Relaxed crystal structures

K4SrU3O12 (Im-3m), relaxed in r2SCAN:
{"group": "Im-3m", "cell": {"a": 8.702}, "sites": [["K", "8c", 0.25, 0.25, 0.25], ["Sr", "2a", 0, 0, 0], ["U", "6b", 0, 0.5, 0.5], ["O", "12d", 0.25, 0, 0.5], ["O", "12e", 0.2785, 0, 0]]}

SrBe9O10 (R3), relaxed in r2SCAN:
{"group": "R3", "cell": {"a": 4.649, "c": 27.629}, "sites": [["Sr", "3a", 0, 0, 0.6667], ["Be", "3a", 0, 0, 0.3947], ["Be", "3a", 0, 0, 0.0928], ["Be", "3a", 0, 0, 0.7652], ["Be", "9b", 0.3291, -0.0107, 0.1581], ["Be", "3a", 0, 0, 0.5707], ["Be", "3a", 0, 0, 0.9212], ["Be", "3a", 0, 0, 0.2758], ["O", "3a", 0, 0, 0.3373], ["O", "9b", 0.3379, -0.0003, 0.0856], ["O", "3a", 0, 0, 0.159], ["O", "3a", 0, 0, 0.8272], ["O", "3a", 0, 0, 0.5077], ["O", "9b", 0.3376, -0.004, 0.2572]]}

SrBe9O10 (P3), relaxed in r2SCAN:
{"group": "P3", "cell": {"a": 4.629, "c": 9.571}, "sites": [["Sr", "1c", "2/3", "1/3", 0], ["Be", "1b", "1/3", "2/3", 0.1788], ["Be", "1a", 0, 0, 0.2474], ["Be", "1c", "2/3", "1/3", 0.2716], ["Be", "3d", 0.326, -0.013, 0.5293], ["Be", "1b", "1/3", "2/3", 0.8318], ["Be", "1a", 0, 0, 0.7602], ["Be", "1c", "2/3", "1/3", 0.7216], ["O", "1b", "1/3", "2/3", 0.0035], ["O", "3d", 0.3385, 0.0093, 0.2361], ["O", "1a", 0, 0, 0.5204], ["O", "1c", "2/3", "1/3", 0.5357], ["O", "1b", "1/3", "2/3", 0.5119], ["O", "3d", 0.3374, 0.0063, 0.7702]]}

SrB4O7 (Cm), relaxed in r2SCAN:
{"group": "Cm", "cell": {"a": 8.604, "b": 5.075, "c": 4.912, "beta": 85.13}, "sites": [["Sr", "2a", 0, 0, 0], ["B", "2a", 0.1701, 0.5, -0.0585], ["B", "4b", 0.2343, 0.2623, 0.5378], ["B", "2a", 0.5034, 0, 0.3955], ["O", "2a", 0.0283, 0.5, 0.0884], ["O", "4b", 0.0694, 0.2602, 0.4931], ["O", "2a", 0.319, 0, 0.4498], ["O", "2a", 0.3053, 0.5, 0.4124], ["O", "4b", 0.2405, 0.271, 0.8461]]}

SrB6O10 (P1), relaxed in r2SCAN:
{"group": "P1", "cell": {"a": 4.433, "b": 5.833, "c": 5.957, "alpha": 107.85, "beta": 79.52, "gamma": 74.83}, "sites": [["Sr", "1a", 0, 0, 0], ["B", "1a", 0.5131, 0.6651, 0.217], ["B", "1a", 0.1181, 0.1379, 0.4919], ["B", "1a", 0.7307, 0.5797, 0.782], ["B", "1a", 0.0193, 0.4893, 0.3278], ["B", "1a", 0.6615, 0.9535, 0.5838], ["B", "1a", 0.3197, 0.387, 0.8567], ["O", "1a", 0.7477, 0.4654, 0.2378], ["O", "1a", 0.3973, 0.902, 0.465], ["O", "1a", 0.0222, 0.348, 0.757], ["O", "1a", 0.6313, 0.7569, 0.0296], ["O", "1a", 0.2116, 0.2542, 0.328], ["O", "1a", 0.864, 0.6986, 0.5965], ["O", "1a", 0.5015, 0.1344, 0.8316], ["O", "1a", 0.2313, 0.5683, 0.1507], ["O", "1a", 0.8625, 0.0425, 0.4445], ["O", "1a", 0.4615, 0.5131, 0.7275]]}

SrB4O7 (Fmm2), relaxed in r2SCAN:
{"group": "Fmm2", "cell": {"a": 10.635, "b": 5.326, "c": 7.028}, "sites": [["Sr", "4a", 0, 0, 0], ["B", "8d", 0.1225, 0, 0.585], ["B", "8b", 0.25, 0.25, 0.3085], ["O", "4a", 0, 0, 0.4931], ["O", "8d", 0.2704, 0, -0.0698], ["O", "16e", 0.1375, 0.2806, 0.2031]]}
